Relaxed structures from a DFT study of an O vacancy near the interface of SiO2 on Si0.75Ge0.25(110) strained to Si

They can include metastable forms and reference structures, such as a clean host or a free molecule. Learned potentials proposed many of the starting structures, and made any amorphous part.

A periodic cell (Ge24H6O72Si128), relaxed in r2SCAN:
230
Lattice="10.8886 0 0 0 11.5491 0 -0.1192 0.8476 31.2664" pbc="T T T"
Si 1.503 4.106 0.522
Si 8.148 9.947 0.479
Si 7.92 2.162 0.575
Si 7.971 6.072 0.579
Si 1.53 7.876 0.647
Si 6.649 0.188 0.732
Si 1.536 0.341 0.655
Si 2.921 2.231 0.739
Si 2.904 6.011 0.666
Si 6.75 8.066 0.742
Si 2.748 9.884 0.676
Si 6.682 4.137 0.815
Si 9.499 2.2 2.398
Si 0.022 4.121 2.421
Si 9.504 6.028 2.413
Si 9.555 9.931 2.41
Si 0.019 0.308 2.487
Ge 0.028 7.954 2.512
Si 4.025 9.898 2.65
Si 5.396 0.231 2.699
Si 4.088 2.17 2.736
Si 4.081 6.046 2.678
Ge 5.451 8 2.72
Ge 5.429 4.114 2.796
Si 8.181 2.188 4.419
Si 1.31 4.156 4.439
Si 8.221 6.045 4.449
Si 1.252 0.262 4.515
Si 6.809 0.281 4.55
Si 2.685 6.054 4.546
Ge 8.22 9.904 4.455
Ge 2.635 2.188 4.585
Si 6.887 4.126 4.631
Si 1.307 7.95 4.558
Si 6.853 7.952 4.612
Ge 2.667 9.898 4.586
Ge 9.486 2.166 6.433
Ge 0.002 4.147 6.446
Si 9.517 6.085 6.419
Si -0.023 0.239 6.474
Si 5.475 0.251 6.499
Ge 4.09 2.202 6.537
Si 5.48 4.143 6.512
Si 4.093 6.046 6.453
Si -0.012 7.981 6.5
Si 5.453 7.974 6.513
Si 4.094 9.896 6.517
Si 9.521 9.888 6.478
Ge 1.353 0.263 8.436
Si 6.8 0.262 8.435
Si 8.135 2.188 8.419
Si 1.348 4.104 8.436
Ge 2.727 6.051 8.425
Ge 8.135 6.058 8.376
Si 1.344 7.996 8.433
Si 8.157 9.895 8.417
Si 2.713 2.215 8.482
Si 6.781 4.1 8.451
Si 6.759 8.003 8.473
Si 2.749 9.872 8.458
Si 4.017 2.198 10.421
Si 9.492 2.186 10.352
Si -0.006 4.083 10.365
Ge 5.421 4.123 10.417
Si 4.08 6.084 10.387
Ge 9.547 6.059 10.358
Si 0.021 8.018 10.388
Si 5.437 7.984 10.432
Si 4.042 9.86 10.429
Si 9.514 9.897 10.353
Si -0.032 11.816 10.398
Ge 5.414 11.812 10.397
Si 8.133 2.19 12.285
Si 1.318 4.098 12.312
Ge 2.676 6.063 12.311
Ge 8.136 6.05 12.348
Ge 8.163 9.896 12.337
Si 1.341 11.801 12.324
Si 2.679 2.183 12.352
Si 6.781 4.092 12.375
Si 1.305 8.019 12.37
Si 6.744 7.99 12.395
Si 2.709 9.897 12.38
Si 6.775 11.831 12.361
Ge 9.513 2.213 14.225
Si 4.05 2.167 14.267
Si 0.003 4.149 14.259
Si 5.419 4.07 14.292
Ge 4.093 6.066 14.297
Si 9.524 6.061 14.279
Si -0.034 7.98 14.32
Si 9.477 9.864 14.339
Ge 0.011 11.777 14.315
Si 5.415 11.822 14.287
Si 5.423 8.031 14.358
Si 4.026 9.917 14.357
Si 1.445 4.097 16.121
Si 2.766 2.164 16.225
Ge 8.191 2.188 16.247
Si 6.731 4.087 16.23
Si 2.716 6.034 16.232
Ge 8.07 6.05 16.174
Si 8.07 9.907 16.236
Si 6.741 11.822 16.229
Ge 1.293 7.973 16.336
Si 1.341 11.845 16.309
Si 6.683 8.016 16.359
Si 2.703 9.922 16.35
Si 0.176 4.19 18.04
Si 9.502 5.934 18.039
Si 4.096 2.178 18.179
Si 9.652 2.324 18.163
Si 5.429 4.105 18.196
Si 4.02 5.986 18.172
Si 10.644 7.974 18.226
Si 9.389 9.974 18.161
Si -0.046 11.809 18.241
Si 5.437 11.797 18.193
Si 5.274 7.942 18.338
Si 3.987 9.969 18.363
H 3.169 2.173 19.352
O 8.628 2.75 19.387
O 8.597 5.495 19.355
O 1.034 4.331 19.458
O 3.091 5.983 19.532
O 6.423 11.751 19.516
O 6.372 4.099 19.555
O 8.512 10.126 19.558
O 0.842 11.577 19.612
O 3.103 10.249 19.744
O 6.076 7.671 19.774
Si 7.944 4.122 19.926
Si 1.9 5.331 20.4
Si 0.257 7.91 20.505
Si 7.397 10.872 20.459
Si 1.751 10.634 20.567
O 1 6.54 20.983
O 1.039 9.247 21.002
H 9.822 7.931 21.159
Si 6.084 8.191 21.302
O 6.603 9.724 21.278
O 8.195 4.125 21.496
O 8.035 11.889 21.541
O 2.494 4.501 21.639
O 4.612 8.196 21.992
O 1.936 11.436 21.95
O 6.982 7.222 22.257
O 3.071 2.09 22.568
O 4.926 3.965 22.59
Si 3.328 3.68 22.724
Si 7.661 0.811 23.045
Si 8.674 4.579 22.951
O 9.146 6.136 23.022
Si 2.065 0.968 23.147
O 6.555 1.98 23.065
O 9.928 3.692 23.422
Si 8.07 7.27 23.471
O 0.676 1.663 23.611
Si 6.034 3.392 23.64
Si 4.432 8.319 23.6
O 8.405 8.859 23.667
O 9.004 1.253 23.801
O 7.331 4.341 23.849
O 7.002 11.136 23.835
O 3.209 9.296 23.95
H 0.387 9.56 24.118
Si 10.189 2.278 24.167
O 2.869 4.048 24.242
O 4.067 6.855 24.213
O 5.811 8.887 24.249
Si 7.214 9.679 24.454
O 2.652 11.764 24.458
O 0.787 9.901 24.92
O 7.744 6.844 25.021
Si 2.37 10.242 24.961
O 5.255 3.262 25.069
Si 3.793 3.786 25.558
O 10.139 2.546 25.773
Si 3.554 6.704 25.75
O 1.968 7.026 25.866
O 10.237 7.11 26.033
O 7.577 9.868 26.021
Si 8.759 6.463 26.23
O 8.987 4.863 26.257
O 3.899 5.223 26.31
O 3.103 2.669 26.493
O 2.837 10.022 26.499
O 4.356 7.84 26.566
H 6.761 12.219 26.585
Si 9.432 3.456 26.913
Si 0.721 7.112 26.889
Si 6.777 10.839 27.067
O 5.28 10.278 27.175
Si 4.047 9.269 27.267
O 8.115 2.772 27.571
O 8.138 7.037 27.603
O 0.783 8.423 27.819
O 1.197 1.337 27.864
Si 2.51 2.288 27.941
O 0.84 5.87 27.909
O 10.413 3.687 28.182
O 7.398 10.781 28.562
O 2.099 3.672 28.682
O 3.631 1.502 28.817
Si 0.741 4.545 28.802
O 7.284 4.938 28.815
O 3.809 8.869 28.823
Si 7.402 3.343 28.912
Si 7.403 6.53 28.941
O 9.696 12.017 28.887
O 5.889 2.793 28.978
O 5.919 7.174 29.04
Si 0.281 9.196 29.125
O 9.566 9.43 29.091
Si 0.417 12.142 29.074
O 1.016 10.641 29.187
Si 8.747 10.792 29.435
Si 4.745 2.068 29.847
Si 4.747 7.984 29.814
O 8.266 2.947 30.239
O 8.319 6.894 30.241
O 0.521 4.905 30.366
O 0.64 1.377 30.47
O 0.606 8.425 30.5
O 3.793 6.947 30.615
O 5.461 0.913 30.724
O 3.99 3.092 30.848
O 5.479 9.006 30.829
H 3.549 10.762 30.785
H 5.586 5.033 30.966

A periodic cell (Ge24H6O72Si128), relaxed in r2SCAN:
230
Lattice="10.8886 0 0 0 11.5491 0 -0.1192 0.8476 31.2664" pbc="T T T"
Si 8.162 9.954 0.505
Si 7.934 2.172 0.595
Si 1.518 4.112 0.552
Si 7.984 6.08 0.607
Si 1.548 0.348 0.68
Si 2.918 6.019 0.689
Si 1.542 7.884 0.68
Si 2.76 9.892 0.703
Si 6.665 0.197 0.756
Si 2.936 2.236 0.763
Si 6.695 4.145 0.84
Si 6.763 8.075 0.769
Si 9.512 2.209 2.422
Si 0.035 4.129 2.449
Si 9.518 6.036 2.441
Si 9.569 9.938 2.436
Si 0.032 0.317 2.513
Ge 0.041 7.961 2.544
Si 5.41 0.238 2.723
Si 4.094 6.053 2.702
Ge 5.463 8.007 2.747
Si 4.038 9.906 2.675
Si 4.101 2.176 2.761
Ge 5.442 4.12 2.822
Si 8.194 2.196 4.443
Si 1.265 0.269 4.541
Si 1.323 4.163 4.466
Si 8.233 6.052 4.476
Ge 8.233 9.911 4.481
Si 6.822 0.289 4.575
Ge 2.649 2.195 4.61
Si 2.699 6.062 4.572
Si 1.321 7.957 4.587
Si 6.865 7.96 4.639
Ge 2.68 9.906 4.612
Si 6.899 4.133 4.656
Si 9.53 6.092 6.446
Si -0.01 0.247 6.5
Si 5.489 0.259 6.524
Ge 9.498 2.174 6.458
Ge 0.015 4.154 6.473
Si 5.493 4.151 6.538
Si 4.106 6.054 6.479
Si 0 7.988 6.528
Si 5.466 7.981 6.54
Si 4.107 9.904 6.544
Si 9.534 9.895 6.505
Ge 4.103 2.209 6.564
Si 8.148 2.195 8.445
Ge 8.148 6.066 8.403
Si 8.169 9.902 8.443
Ge 1.366 0.27 8.463
Si 6.813 0.27 8.461
Si 2.726 2.223 8.508
Si 1.36 4.112 8.462
Si 6.794 4.108 8.477
Ge 2.74 6.059 8.451
Si 1.357 8.003 8.46
Si 6.772 8.01 8.499
Si 2.761 9.879 8.484
Si 4.03 2.205 10.447
Si 9.504 2.193 10.379
Si 0.007 4.091 10.392
Ge 5.434 4.13 10.443
Si 4.093 6.092 10.413
Ge 9.559 6.067 10.386
Si 0.033 8.025 10.415
Si 9.527 9.905 10.38
Si -0.02 11.824 10.424
Ge 5.427 11.819 10.423
Si 5.45 7.992 10.459
Si 4.054 9.868 10.455
Si 8.146 2.198 12.311
Si 1.331 4.106 12.338
Ge 2.689 6.071 12.338
Si 1.354 11.809 12.349
Si 2.692 2.191 12.378
Si 6.793 4.1 12.401
Ge 8.149 6.058 12.376
Si 1.318 8.026 12.396
Si 6.756 7.997 12.422
Si 2.721 9.905 12.405
Ge 8.175 9.904 12.364
Si 6.788 11.839 12.387
Si 4.063 2.175 14.293
Ge 9.527 2.222 14.25
Si 5.431 4.078 14.318
Si 0.017 4.157 14.285
Ge 4.105 6.074 14.325
Si 9.537 6.069 14.307
Si -0.021 7.988 14.347
Ge 0.023 11.786 14.34
Si 5.429 11.831 14.313
Si 5.436 8.039 14.386
Si 4.039 9.925 14.382
Si 9.49 9.872 14.366
Si 1.458 4.105 16.147
Ge 8.083 6.058 16.201
Si 2.778 2.172 16.251
Ge 8.206 2.199 16.274
Si 6.743 4.096 16.256
Si 2.727 6.043 16.259
Si 8.085 9.916 16.263
Si 6.758 11.833 16.252
Si 1.352 11.853 16.334
Ge 1.303 7.982 16.365
Si 6.697 8.025 16.387
Si 2.715 9.93 16.374
Si 0.189 4.199 18.067
Si 9.514 5.942 18.067
Si 4.11 2.186 18.204
Si 9.666 2.332 18.191
Si 5.44 4.113 18.221
Si 4.032 5.995 18.199
Si 9.402 9.983 18.191
Si 5.455 11.807 18.213
Si 10.655 7.982 18.257
Si -0.032 11.817 18.268
Si 5.286 7.951 18.364
Si 4.005 9.982 18.38
H 3.185 2.179 19.378
O 8.642 2.759 19.416
O 8.609 5.503 19.383
O 1.049 4.34 19.483
O 6.435 11.759 19.541
O 6.384 4.107 19.58
O 3.104 5.993 19.559
O 8.522 10.135 19.587
O 0.862 11.589 19.634
O 6.08 7.682 19.806
O 3.132 10.274 19.762
Si 7.956 4.13 19.954
Si 1.913 5.341 20.427
Si 0.276 7.925 20.536
Si 7.407 10.882 20.486
Si 1.778 10.648 20.588
O 1.01 6.548 21.011
O 1.08 9.253 21.006
H 9.846 7.957 21.197
Si 6.087 8.204 21.332
O 6.614 9.734 21.308
O 8.201 4.133 21.525
O 8.04 11.902 21.568
O 2.506 4.511 21.666
O 4.614 8.215 22.023
O 1.973 11.456 21.963
O 6.978 7.23 22.291
O 3.088 2.103 22.605
O 4.937 3.983 22.622
Si 3.339 3.693 22.753
Si 8.684 4.59 22.978
O 9.151 6.149 23.045
Si 7.668 0.825 23.072
O 6.561 1.993 23.094
Si 2.076 0.976 23.169
O 9.941 3.708 23.45
Si 8.073 7.279 23.498
O 0.688 1.68 23.624
Si 4.431 8.333 23.631
Si 6.044 3.406 23.671
O 8.404 8.867 23.699
O 9.01 1.274 23.826
O 7.344 4.352 23.882
O 7.01 11.15 23.864
O 3.199 9.293 23.993
Si 10.203 2.289 24.187
O 4.073 6.864 24.241
O 2.877 4.064 24.271
O 5.809 8.905 24.28
Si 7.216 9.693 24.48
O 2.661 11.782 24.489
H 0.352 9.204 24.806
O 0.767 10.069 24.825
Si 2.364 10.265 24.983
O 5.265 3.279 25.101
O 7.762 6.852 25.053
Si 3.8 3.798 25.586
O 10.156 2.556 25.796
Si 3.565 6.716 25.779
O 1.975 7.048 25.902
O 7.581 9.878 26.048
O 10.259 7.15 26.061
O 9.038 4.886 26.292
O 3.897 5.235 26.343
Si 8.781 6.48 26.258
O 3.112 2.68 26.52
O 2.834 10.014 26.521
O 4.37 7.848 26.596
H 6.772 12.233 26.613
Si 9.452 3.464 26.937
Si 0.737 7.104 26.939
Si 6.782 10.852 27.093
O 5.28 10.299 27.194
Si 4.055 9.28 27.289
O 8.122 2.794 27.585
O 8.164 7.051 27.634
O 1.212 1.337 27.89
O 0.843 5.854 27.936
O 0.797 8.418 27.864
Si 2.524 2.288 27.968
O 10.425 3.671 28.217
O 7.403 10.789 28.588
O 2.112 3.667 28.718
O 3.648 1.504 28.84
Si 0.75 4.531 28.839
O 7.294 4.952 28.835
O 3.823 8.882 28.848
Si 7.412 3.357 28.931
O 9.705 12.024 28.909
O 5.9 2.804 28.998
Si 7.419 6.543 28.968
O 5.937 7.191 29.065
O 9.572 9.437 29.111
Si 0.425 12.148 29.1
Si 0.285 9.203 29.162
O 1.023 10.645 29.215
Si 8.753 10.801 29.459
Si 4.761 7.997 29.839
Si 4.76 2.075 29.87
O 8.276 2.959 30.257
O 8.334 6.901 30.269
O 0.53 4.906 30.398
O 0.648 1.382 30.495
O 0.602 8.435 30.54
O 3.806 6.958 30.637
O 5.48 0.921 30.745
H 3.559 10.768 30.81
O 4.004 3.097 30.872
O 5.49 9.017 30.857
H 5.601 5.044 30.989

A periodic cell (Ge24H6O72Si128, charge +2), relaxed in HSE06:
230
Lattice="10.8886 0 0 0 11.5491 0 -0.1192 0.8476 31.2664" pbc="T T T"
Si 1.295 0.248 0.398
Si 1.423 4.055 0.471
Si 1.303 7.869 0.547
Si 2.763 2.115 0.637
Si 7.885 2.135 0.593
Si 2.734 6.012 0.614
Si 7.911 5.979 0.616
Si 2.587 9.843 0.599
Si 6.575 0.193 0.78
Si 6.58 4.07 0.798
Si 6.626 7.908 0.856
Si 7.826 9.84 1.107
Si 10.83 0.289 2.406
Si 9.416 2.167 2.425
Si 10.844 4.071 2.402
Si 9.422 5.967 2.446
Ge 10.844 7.878 2.536
Si 3.873 9.877 2.596
Si 9.535 9.887 2.614
Si 5.267 0.191 2.733
Si 3.917 2.106 2.676
Ge 5.27 4.065 2.748
Si 3.905 6.008 2.653
Ge 5.266 7.96 2.807
Si 8.081 2.166 4.425
Si 1.226 4.117 4.436
Si 1.169 0.235 4.467
Si 8.115 5.995 4.457
Si 6.705 0.265 4.571
Ge 2.558 2.147 4.597
Si 6.751 4.089 4.598
Si 2.602 6.006 4.581
Si 1.243 7.905 4.577
Si 6.747 7.908 4.648
Ge 2.583 9.87 4.588
Ge 8.095 9.874 4.593
Ge 9.4 2.143 6.439
Si 9.433 6.056 6.42
Si 5.404 0.229 6.532
Si 10.794 0.22 6.451
Ge 4.021 2.179 6.549
Si 5.413 4.116 6.523
Ge 10.815 4.117 6.453
Si 4.027 6.013 6.475
Si 10.806 7.946 6.515
Si 4.028 9.874 6.521
Si 5.372 7.944 6.558
Si 9.466 9.861 6.555
Ge 1.296 0.249 8.423
Si 8.082 2.17 8.443
Si 1.288 4.088 8.445
Ge 8.084 6.04 8.396
Si 1.292 7.977 8.441
Si 6.75 0.247 8.457
Si 2.654 2.201 8.497
Si 6.73 4.081 8.457
Ge 2.672 6.032 8.45
Si 6.707 7.987 8.501
Si 2.691 9.856 8.465
Si 8.1 9.879 8.473
Si 3.977 2.192 10.429
Si 9.458 2.178 10.365
Ge 5.385 4.113 10.432
Si 10.846 4.074 10.384
Si 4.047 6.077 10.404
Ge 9.515 6.054 10.37
Si -0.011 8.012 10.405
Si 4.002 9.852 10.435
Si 9.484 9.89 10.385
Ge 5.373 11.805 10.419
Si 10.822 11.81 10.407
Si 5.398 7.978 10.462
Si 8.117 2.193 12.303
Si 1.301 4.101 12.324
Ge 2.658 6.067 12.336
Si 1.326 11.804 12.328
Si 2.658 2.186 12.366
Si 6.765 4.093 12.385
Ge 8.115 6.056 12.362
Si 1.29 8.024 12.38
Si 6.723 7.996 12.42
Si 2.691 9.9 12.394
Ge 8.143 9.9 12.366
Si 6.758 11.837 12.375
Ge 9.517 2.229 14.238
Si 4.05 2.182 14.27
Si 5.419 4.081 14.308
Si 0.006 4.168 14.279
Ge 4.098 6.08 14.313
Si 9.527 6.077 14.279
Si -0.031 7.993 14.335
Ge 0.012 11.789 14.331
Si 5.411 11.836 14.301
Si 5.424 8.049 14.395
Si 4.026 9.931 14.367
Si 9.479 9.874 14.355
Si 1.469 4.128 16.134
Si 2.783 2.193 16.231
Si 6.747 4.109 16.239
Ge 8.084 6.076 16.175
Si 8.084 9.929 16.249
Si 6.755 11.844 16.233
Ge 8.206 2.211 16.267
Si 2.747 6.062 16.262
Ge 1.314 7.996 16.348
Si 1.367 11.872 16.317
Si 6.699 8.041 16.399
Si 2.721 9.946 16.364
Si 9.534 5.969 18.029
Si 0.21 4.227 18.057
Si 4.12 2.214 18.18
Si 9.688 2.36 18.176
Si 5.465 4.13 18.214
Si 4.071 6.02 18.203
Si 10.672 8.008 18.241
Si 9.432 10.017 18.151
Si 5.459 11.836 18.194
Si -0.005 11.848 18.252
Si 5.309 7.987 18.405
Si 4.014 10.006 18.377
O 8.606 5.542 19.328
H 3.194 2.202 19.351
O 8.684 2.793 19.414
O 1.068 4.371 19.476
O 8.559 10.196 19.549
O 6.456 11.811 19.513
O 6.416 4.112 19.57
O 3.138 6.006 19.556
O 0.87 11.613 19.634
O 3.136 10.292 19.761
Si 7.99 4.168 19.919
O 6.08 7.771 19.88
Si 1.944 5.36 20.414
Si 7.463 10.965 20.434
Si 0.311 7.944 20.518
Si 1.786 10.674 20.578
O 1.056 6.577 21.001
O 1.084 9.286 21.023
H 9.883 7.965 21.189
O 6.72 9.847 21.331
Si 6.202 8.328 21.379
O 8.285 4.228 21.488
O 8.104 11.972 21.526
O 2.554 4.529 21.652
O 1.979 11.469 21.978
O 4.809 8.386 22.205
O 7.15 7.426 22.359
O 3.174 2.117 22.565
O 5.018 3.996 22.581
Si 3.418 3.71 22.708
Si 8.77 4.657 22.938
Si 7.783 0.885 23.026
Si 2.146 1.02 23.142
O 6.648 2.011 23.1
O 9.252 6.208 23.083
O 10.026 3.779 23.423
O 0.793 1.762 23.63
Si 6.136 3.446 23.623
Si 8.209 7.339 23.574
O 9.147 1.318 23.728
O 7.429 4.394 23.832
Si 4.672 8.444 23.804
O 8.63 8.908 23.939
O 7.226 11.218 23.943
Si 10.289 2.361 24.14
H 0.564 9.635 24.113
O 2.992 4.078 24.24
O 3.453 9.402 24.18
O 4.291 6.952 24.318
O 2.712 11.837 24.482
O 6.046 9.018 24.551
Si 7.457 9.803 24.596
O 0.923 9.896 24.962
Si 2.479 10.342 25.047
O 5.388 3.313 25.067
O 7.801 6.843 25.077
Si 3.922 3.816 25.543
O 1.978 6.902 25.742
O 10.145 2.562 25.751
Si 3.589 6.69 25.754
O 10.24 7.084 26.138
O 3.994 5.236 26.322
Si 8.763 6.422 26.308
O 7.879 10.311 26.272
O 8.996 4.836 26.368
O 3.283 2.69 26.494
H 6.235 0.844 26.555
O 2.883 10.171 26.619
O 4.211 7.832 26.696
Si 0.797 6.928 26.84
Si 9.435 3.395 26.934
O 5.367 10.086 27.239
Si 6.543 11.103 27.154
Si 3.98 9.262 27.369
O 8.104 2.725 27.597
O 8.063 7.014 27.637
O 1.404 1.234 27.675
O 0.912 5.599 27.726
Si 8.89 10.612 27.795
Si 2.652 2.227 27.887
O 1.001 8.13 27.902
O 9.919 11.833 27.871
O 10.434 3.504 28.202
O 9.59 9.309 28.369
O 7.498 11.097 28.472
O 2.128 3.51 28.723
Si 0.452 12.004 28.7
O 3.739 1.406 28.768
Si 0.771 4.388 28.759
Si 7.413 3.31 28.949
O 7.287 4.902 28.859
O 3.791 8.926 28.929
Si 0.243 9.081 28.935
O 0.989 10.504 28.932
O 5.906 2.757 29.039
Si 7.334 6.497 28.977
O 5.839 7.118 29.07
Si 4.757 2.004 29.87
Si 4.694 7.946 29.863
O 0.359 1.124 30.183
O 8.27 2.906 30.274
O 0.507 4.875 30.276
O 8.229 6.911 30.275
O 0.211 8.565 30.458
O 3.7 6.931 30.627
O 5.464 0.836 30.737
H 3.431 10.692 30.744
O 3.928 2.974 30.852
H 5.533 4.978 30.91
O 5.45 8.938 30.885

A periodic cell (Ge24H6O72Si128, charge +1, net moment 1 μB), relaxed in HSE06:
230
Lattice="10.8886 0 0 0 11.5491 0 -0.1192 0.8476 31.2664" pbc="T T T"
Si 1.3 0.247 0.428
Si 1.434 4.055 0.491
Si 7.871 2.117 0.607
Si 2.744 6.015 0.634
Si 7.897 6.004 0.627
Si 1.309 7.866 0.564
Si 2.593 9.841 0.618
Si 2.768 2.113 0.657
Si 6.614 0.137 0.781
Si 6.595 4.073 0.813
Si 6.671 7.974 0.847
Si 8.024 9.846 0.782
Si 10.818 0.265 2.42
Si 9.423 2.161 2.424
Si 10.842 4.072 2.412
Si 9.429 5.97 2.441
Ge 10.829 7.903 2.538
Si 3.892 9.872 2.609
Si 9.484 9.885 2.566
Si 5.287 0.191 2.7
Si 3.931 2.095 2.689
Si 3.921 6.02 2.667
Ge 5.269 4.066 2.751
Ge 5.3 7.957 2.764
Si 8.08 2.159 4.421
Si 1.227 4.118 4.443
Si 1.167 0.233 4.471
Si 8.116 6 4.451
Si 6.709 0.25 4.556
Ge 2.553 2.151 4.592
Si 6.758 4.088 4.594
Si 2.6 6.011 4.577
Si 1.24 7.909 4.571
Si 6.754 7.917 4.631
Ge 2.585 9.872 4.583
Ge 8.124 9.873 4.559
Ge 9.4 2.142 6.434
Si 9.433 6.058 6.415
Si 5.408 0.228 6.516
Si 10.79 0.216 6.452
Ge 4.023 2.177 6.541
Si 5.414 4.116 6.516
Ge 10.811 4.12 6.451
Si 4.03 6.016 6.469
Si 5.381 7.947 6.541
Si 10.801 7.952 6.508
Si 4.029 9.873 6.516
Si 9.454 9.863 6.542
Si 6.748 0.247 8.448
Ge 1.296 0.25 8.419
Si 8.082 2.17 8.436
Si 1.289 4.088 8.44
Ge 2.672 6.034 8.442
Ge 8.08 6.044 8.387
Si 1.289 7.98 8.433
Si 2.656 2.203 8.489
Si 6.73 4.082 8.451
Si 6.704 7.991 8.493
Si 2.692 9.856 8.459
Si 8.103 9.881 8.467
Si 3.975 2.194 10.424
Si 9.457 2.179 10.361
Ge 5.384 4.116 10.426
Si 10.846 4.076 10.379
Si 4.045 6.08 10.398
Ge 9.513 6.056 10.361
Si -0.012 8.015 10.399
Si 4 9.854 10.431
Si 9.482 9.893 10.381
Ge 5.372 11.807 10.411
Si 10.823 11.812 10.403
Si 5.397 7.981 10.455
Si 8.116 2.195 12.299
Si 1.299 4.103 12.321
Ge 2.657 6.069 12.33
Si 1.325 11.806 12.325
Si 2.658 2.188 12.362
Si 6.763 4.096 12.38
Ge 8.115 6.058 12.356
Si 1.288 8.026 12.375
Si 6.722 7.997 12.416
Si 2.69 9.902 12.391
Ge 8.143 9.902 12.363
Si 6.756 11.839 12.369
Ge 9.515 2.23 14.235
Si 4.049 2.184 14.267
Si 5.418 4.083 14.305
Si 0.005 4.17 14.277
Ge 4.095 6.082 14.309
Si 9.524 6.079 14.276
Si -0.033 7.994 14.332
Ge 0.011 11.791 14.329
Si 5.411 11.838 14.297
Si 5.424 8.05 14.392
Si 4.025 9.932 14.365
Si 9.476 9.875 14.354
Si 1.468 4.129 16.133
Si 2.783 2.194 16.229
Si 6.746 4.111 16.237
Ge 8.083 6.078 16.174
Si 8.082 9.93 16.249
Si 6.753 11.845 16.231
Ge 8.205 2.212 16.265
Si 2.747 6.063 16.262
Ge 1.313 7.997 16.345
Si 1.366 11.873 16.316
Si 6.696 8.042 16.399
Si 2.721 9.948 16.364
Si 9.533 5.97 18.028
Si 0.209 4.227 18.055
Si 4.12 2.215 18.178
Si 9.686 2.361 18.173
Si 5.466 4.131 18.213
Si 4.069 6.019 18.203
Si 10.671 8.009 18.239
Si 9.431 10.018 18.151
Si 5.459 11.837 18.193
Si -0.005 11.849 18.25
Si 5.308 7.986 18.407
Si 4.013 10.007 18.378
O 8.608 5.543 19.331
H 3.198 2.202 19.351
O 8.685 2.793 19.416
O 1.065 4.37 19.477
O 6.457 11.814 19.513
O 6.417 4.113 19.571
O 3.139 6 19.56
O 8.561 10.198 19.553
O 0.867 11.614 19.636
O 3.135 10.295 19.764
Si 7.991 4.168 19.92
O 6.078 7.766 19.884
Si 1.942 5.358 20.414
Si 7.462 10.966 20.435
Si 0.308 7.944 20.514
Si 1.784 10.674 20.58
O 1.056 6.577 20.999
O 1.083 9.284 21.022
H 9.884 7.964 21.191
O 6.715 9.847 21.326
Si 6.202 8.326 21.383
O 8.285 4.226 21.489
O 8.1 11.971 21.53
O 2.548 4.527 21.656
O 1.972 11.467 21.981
O 4.81 8.381 22.209
O 7.154 7.427 22.36
O 3.161 2.114 22.567
O 5.01 3.987 22.581
Si 3.41 3.706 22.713
Si 8.764 4.653 22.943
Si 7.777 0.877 23.033
Si 2.136 1.016 23.149
O 6.641 2.004 23.104
O 9.247 6.204 23.086
O 10.017 3.772 23.428
O 0.782 1.757 23.636
Si 6.128 3.439 23.626
Si 8.206 7.337 23.584
O 9.137 1.314 23.738
O 7.419 4.39 23.829
Si 4.671 8.44 23.81
O 8.628 8.904 23.947
O 7.219 11.206 23.94
H 0.579 9.605 24.106
Si 10.28 2.356 24.153
O 2.986 4.074 24.244
O 3.454 9.405 24.176
O 4.281 6.948 24.317
O 2.707 11.835 24.486
O 6.047 9.008 24.554
Si 7.456 9.798 24.613
O 0.924 9.89 24.953
O 5.379 3.309 25.067
O 7.797 6.835 25.081
Si 2.479 10.337 25.052
Si 3.914 3.811 25.551
O 1.971 6.9 25.745
O 10.139 2.559 25.76
Si 3.582 6.689 25.758
O 10.236 7.078 26.135
O 3.988 5.234 26.322
Si 8.759 6.418 26.318
O 7.871 10.307 26.272
O 8.994 4.832 26.366
H 6.232 0.839 26.537
O 3.276 2.683 26.495
O 2.881 10.166 26.621
O 4.209 7.835 26.688
Si 0.79 6.932 26.847
Si 9.432 3.395 26.949
Si 6.539 11.103 27.148
O 5.362 10.087 27.231
Si 3.979 9.259 27.378
O 8.104 2.723 27.608
O 8.063 7.015 27.642
O 1.403 1.235 27.688
O 0.908 5.611 27.74
Si 8.889 10.623 27.836
Si 2.654 2.227 27.9
O 0.993 8.147 27.89
O 9.917 11.843 27.899
O 10.44 3.513 28.206
O 9.588 9.312 28.383
O 7.484 11.11 28.469
O 2.133 3.522 28.716
Si 0.456 12.011 28.726
O 3.745 1.409 28.772
Si 0.775 4.395 28.773
O 7.283 4.902 28.839
O 3.791 8.916 28.932
Si 0.246 9.083 28.949
O 0.989 10.507 28.94
O 5.902 2.76 29.042
Si 7.409 3.311 28.963
Si 7.333 6.494 28.988
O 5.838 7.116 29.068
Si 4.763 1.999 29.888
Si 4.705 7.95 29.881
O 0.377 1.137 30.199
O 8.272 2.92 30.281
O 0.519 4.877 30.288
O 8.233 6.896 30.278
O 0.233 8.547 30.459
O 3.708 6.936 30.641
O 5.472 12.38 30.737
H 3.431 10.695 30.756
O 3.921 2.971 30.855
H 5.542 4.973 30.926
O 5.469 8.95 30.875
